Relaxed structures: Fm-3m Rb2O(100) on P63/mmc MoSe2(0001)

5 cells of Rb2O(100) on 12 of MoSe2(0001), with [001] along [11-20]; the film is strained by +2.6% and −1.3% in the plane and +0.0% along its normal. The learned potential PET-MAD placed the film on the substrate, for up to three pairs of terminations. DFT then relaxed up to 6 Å on each side of the interface, with the rest of the substrate held and the rest of the film rigid, and the same atoms of each slab alone.

The interface (48 Mo, 30 O, 60 Rb and 96 Se atoms), relaxed in r2SCAN+rVV10:
234
Lattice="6.6199 0 0 -3.31 17.1991 0 0 0 60.48" pbc="T T F"
Se 1.66 0.955 7.358
Se 4.97 0.955 7.358
Se 0.005 3.822 7.358
Se 3.315 3.822 7.358
Se 1.66 6.688 7.358
Se 4.97 6.688 7.358
Se 0.005 9.555 7.358
Se 3.315 9.555 7.358
Se -1.65 12.421 7.358
Se 1.66 12.421 7.358
Se 0.005 15.288 7.358
Se 3.315 15.288 7.358
Mo 0.003 1.91 9.013
Mo 3.313 1.91 9.013
Mo 1.658 4.777 9.013
Mo 4.968 4.777 9.013
Mo 0.003 7.643 9.013
Mo 3.313 7.643 9.013
Mo -1.652 10.51 9.013
Mo 1.658 10.51 9.013
Mo 0.003 13.376 9.013
Mo 3.313 13.376 9.013
Mo -1.652 16.243 9.013
Mo 1.658 16.243 9.013
Se 1.657 0.954 10.662
Se 4.967 0.954 10.662
Se 0.002 3.82 10.662
Se 3.312 3.82 10.662
Se 1.657 6.687 10.662
Se 4.967 6.687 10.662
Se 0.002 9.553 10.662
Se 3.312 9.553 10.662
Se -1.653 12.42 10.662
Se 1.657 12.42 10.662
Se 0.002 15.286 10.662
Se 3.312 15.286 10.662
Se 0 1.911 13.947
Se 3.31 1.911 13.947
Se 1.655 4.777 13.947
Se 4.965 4.777 13.947
Se 0 7.644 13.947
Se 3.31 7.644 13.947
Se -1.655 10.511 13.947
Se 1.655 10.511 13.947
Se 0 13.377 13.947
Se 3.31 13.377 13.947
Se -1.655 16.244 13.947
Se 1.655 16.244 13.947
Mo 1.655 0.956 15.606
Mo 4.965 0.956 15.606
Mo 0 3.822 15.606
Mo 3.31 3.822 15.606
Mo 1.655 6.689 15.606
Mo 4.965 6.689 15.606
Mo 0 9.555 15.606
Mo 3.31 9.555 15.606
Mo -1.655 12.422 15.606
Mo 1.655 12.422 15.606
Mo 0 15.288 15.606
Mo 3.31 15.288 15.606
Se 0 1.911 17.265
Se 3.31 1.911 17.265
Se 1.655 4.777 17.265
Se 4.965 4.777 17.265
Se 0 7.644 17.265
Se 3.31 7.644 17.265
Se -1.655 10.511 17.265
Se 1.655 10.511 17.265
Se 0 13.377 17.265
Se 3.31 13.377 17.265
Se -1.655 16.244 17.265
Se 1.655 16.244 17.265
Se 1.655 0.956 20.51
Se 4.965 0.956 20.51
Se 0 3.822 20.51
Se 3.31 3.822 20.51
Se 1.655 6.689 20.51
Se 4.965 6.689 20.51
Se 0 9.555 20.51
Se 3.31 9.555 20.51
Se -1.655 12.422 20.51
Se 1.655 12.422 20.51
Se 0 15.288 20.51
Se 3.31 15.288 20.51
Mo 0 1.911 22.169
Mo 3.31 1.911 22.169
Mo 1.655 4.777 22.169
Mo 4.965 4.777 22.169
Mo 0 7.644 22.169
Mo 3.31 7.644 22.169
Mo -1.655 10.511 22.169
Mo 1.655 10.511 22.169
Mo 0 13.377 22.169
Mo 3.31 13.377 22.169
Mo -1.655 16.244 22.169
Mo 1.655 16.244 22.169
Se 1.655 0.956 23.828
Se 4.965 0.956 23.828
Se 0 3.822 23.828
Se 3.31 3.822 23.828
Se 1.655 6.689 23.828
Se 4.965 6.689 23.828
Se 0 9.555 23.828
Se 3.31 9.555 23.828
Se -1.655 12.422 23.828
Se 1.655 12.422 23.828
Se 0 15.288 23.828
Se 3.31 15.288 23.828
Se 1.663 4.77 27.037
Se 4.974 4.765 27.036
Se 0.015 7.646 27.015
Se 3.312 7.645 27.015
Se -1.648 10.522 27.031
Se 1.659 10.528 27.025
Se 0.012 1.901 27.067
Se 3.316 1.901 27.069
Se 0.011 13.388 27.062
Se 3.317 13.386 27.06
Se -1.647 16.244 27.079
Se 1.661 16.246 27.074
Mo 1.662 0.957 28.738
Mo 4.976 0.961 28.73
Mo 0.017 3.825 28.704
Mo 3.31 3.829 28.705
Mo 1.663 6.687 28.684
Mo 4.976 6.699 28.669
Mo 0.018 9.554 28.679
Mo 3.304 9.555 28.674
Mo -1.646 12.423 28.708
Mo 1.664 12.415 28.713
Mo 0.01 15.286 28.734
Mo 3.314 15.285 28.73
Se 4.975 4.809 30.322
Se 0.003 7.647 30.33
Se 3.326 7.648 30.322
Se -1.653 10.483 30.315
Se 0.005 1.93 30.384
Se 3.325 1.932 30.381
Se 1.663 4.795 30.366
Se 1.661 10.494 30.356
Se 0.01 13.36 30.378
Se 3.321 13.358 30.373
Se -1.651 16.231 30.384
Se 1.663 16.255 30.383
Rb 1.805 0.703 33.477
Rb 5.03 3.81 33.549
Rb 1.761 7.582 33.472
Rb -1.335 11.396 33.538
Rb 1.846 14.563 33.483
O 0.182 2.396 35.108
O 3.447 5.859 35.099
O 0.174 9.393 35.087
O 3.491 12.85 35.106
O 0.184 16.23 35.081
Rb 5.111 7.639 36.281
Rb 5.15 0.721 36.441
Rb 1.801 4.161 36.391
Rb 1.859 11.07 36.37
Rb -1.464 14.525 36.425
Rb 1.844 0.741 36.765
Rb 5.122 4.221 36.784
Rb 1.808 7.622 36.769
Rb -1.469 11.047 36.782
Rb 1.841 14.497 36.769
O 3.513 2.446 38.35
O 0.193 5.88 38.346
O 3.509 9.314 38.336
O 0.203 12.753 38.348
O -3.104 16.197 38.36
Rb 1.865 0.709 39.969
Rb 5.175 0.709 39.969
Rb 1.865 4.148 39.969
Rb 5.175 4.148 39.969
Rb -1.445 7.588 39.969
Rb 1.865 7.588 39.969
Rb -1.445 11.028 39.969
Rb 1.865 11.028 39.969
Rb -1.445 14.468 39.969
Rb 1.865 14.468 39.969
O 0.21 2.428 41.645
O 3.52 5.868 41.645
O 0.21 9.308 41.645
O 3.52 12.748 41.645
O 0.21 16.188 41.645
Rb 1.865 0.709 43.321
Rb 5.175 0.709 43.321
Rb 1.865 4.148 43.321
Rb 5.175 4.148 43.321
Rb -1.445 7.588 43.321
Rb 1.865 7.588 43.321
Rb -1.445 11.028 43.321
Rb 1.865 11.028 43.321
Rb -1.445 14.468 43.321
Rb 1.865 14.468 43.321
O 3.52 2.428 44.997
O 0.21 5.868 44.997
O 3.52 9.308 44.997
O 0.21 12.748 44.997
O -3.1 16.188 44.997
Rb 1.865 0.709 46.673
Rb 5.175 0.709 46.673
Rb 1.865 4.148 46.673
Rb 5.175 4.148 46.673
Rb -1.445 7.588 46.673
Rb 1.865 7.588 46.673
Rb -1.445 11.028 46.673
Rb 1.865 11.028 46.673
Rb -1.445 14.468 46.673
Rb 1.865 14.468 46.673
O 0.204 2.433 48.318
O 3.514 5.873 48.318
O 0.204 9.312 48.318
O 3.514 12.752 48.318
O 0.204 16.192 48.318
Rb 5.16 0.721 49.853
Rb 1.85 4.161 49.853
Rb -1.46 7.601 49.853
Rb 1.85 11.041 49.853
Rb -1.46 14.48 49.853
Rb 1.848 0.718 50.316
Rb 5.158 4.158 50.316
Rb 1.848 7.598 50.316
Rb -1.462 11.037 50.316
Rb 1.848 14.477 50.316
O 3.495 2.447 51.677
O 0.185 5.887 51.677
O 3.495 9.327 51.677
O 0.185 12.767 51.677
O 3.495 16.206 51.677
Rb 5.139 0.703 53.154
Rb 1.829 4.142 53.154
Rb 5.139 7.582 53.154
Rb 1.829 11.022 53.154
Rb -1.481 14.462 53.154

The strained slab of Fm-3m Rb2O(100) alone (30 O and 60 Rb atoms), relaxed in r2SCAN+rVV10:
90
Lattice="6.6199 0 0 -3.31 17.1991 0 0 0 33.6" pbc="T T F"
Rb 1.867 0.684 7.013
Rb 5.182 4.134 7.012
Rb 1.871 7.575 7.013
Rb -1.443 11.006 7.013
Rb 1.867 14.44 7.012
O 0.235 2.431 8.431
O 3.545 5.872 8.432
O 0.235 9.311 8.433
O 3.546 12.748 8.432
O 0.237 16.187 8.431
Rb 5.207 0.708 9.813
Rb 1.896 4.149 9.815
Rb -1.413 7.587 9.818
Rb 1.895 11.029 9.819
Rb -1.412 14.466 9.816
Rb 1.899 0.713 10.272
Rb 5.208 4.15 10.271
Rb 1.898 7.592 10.271
Rb -1.412 11.032 10.271
Rb 1.899 14.473 10.271
O 3.564 2.421 11.781
O 0.253 5.861 11.781
O 3.563 9.301 11.782
O 0.254 12.741 11.781
O -3.055 16.181 11.781
Rb 1.915 0.696 13.449
Rb 5.224 0.696 13.449
Rb 1.914 4.136 13.449
Rb 5.224 4.136 13.449
Rb -1.395 7.576 13.449
Rb 1.914 7.576 13.449
Rb -1.395 11.016 13.449
Rb 1.915 11.016 13.449
Rb -1.396 14.456 13.449
Rb 1.914 14.456 13.449
O 0.26 2.416 15.125
O 3.569 5.856 15.125
O 0.259 9.296 15.125
O 3.569 12.736 15.125
O 0.26 16.176 15.125
Rb 1.915 0.696 16.801
Rb 5.224 0.696 16.801
Rb 1.914 4.136 16.801
Rb 5.224 4.136 16.801
Rb -1.395 7.576 16.801
Rb 1.914 7.576 16.801
Rb -1.395 11.016 16.801
Rb 1.915 11.016 16.801
Rb -1.396 14.456 16.801
Rb 1.914 14.456 16.801
O 3.569 2.416 18.477
O 0.259 5.856 18.477
O 3.569 9.296 18.477
O 0.259 12.736 18.477
O -3.05 16.176 18.477
Rb 1.915 0.696 20.154
Rb 5.224 0.696 20.154
Rb 1.914 4.136 20.154
Rb 5.224 4.136 20.154
Rb -1.395 7.576 20.154
Rb 1.914 7.576 20.154
Rb -1.395 11.016 20.154
Rb 1.915 11.016 20.154
Rb -1.396 14.456 20.154
Rb 1.914 14.456 20.154
O 0.254 2.421 21.798
O 3.564 5.861 21.798
O 0.254 9.3 21.798
O 3.564 12.74 21.798
O 0.254 16.18 21.798
Rb 5.21 0.709 23.333
Rb 1.9 4.149 23.333
Rb -1.41 7.589 23.333
Rb 1.9 11.029 23.333
Rb -1.41 14.468 23.333
Rb 1.898 0.706 23.796
Rb 5.208 4.146 23.796
Rb 1.898 7.586 23.796
Rb -1.412 11.025 23.796
Rb 1.898 14.465 23.796
O 3.544 2.435 25.158
O 0.234 5.875 25.158
O 3.544 9.315 25.158
O 0.234 12.754 25.158
O -3.075 16.194 25.158
Rb 5.189 0.69 26.635
Rb 1.879 4.13 26.635
Rb -1.431 7.57 26.635
Rb 1.879 11.01 26.635
Rb -1.431 14.45 26.635
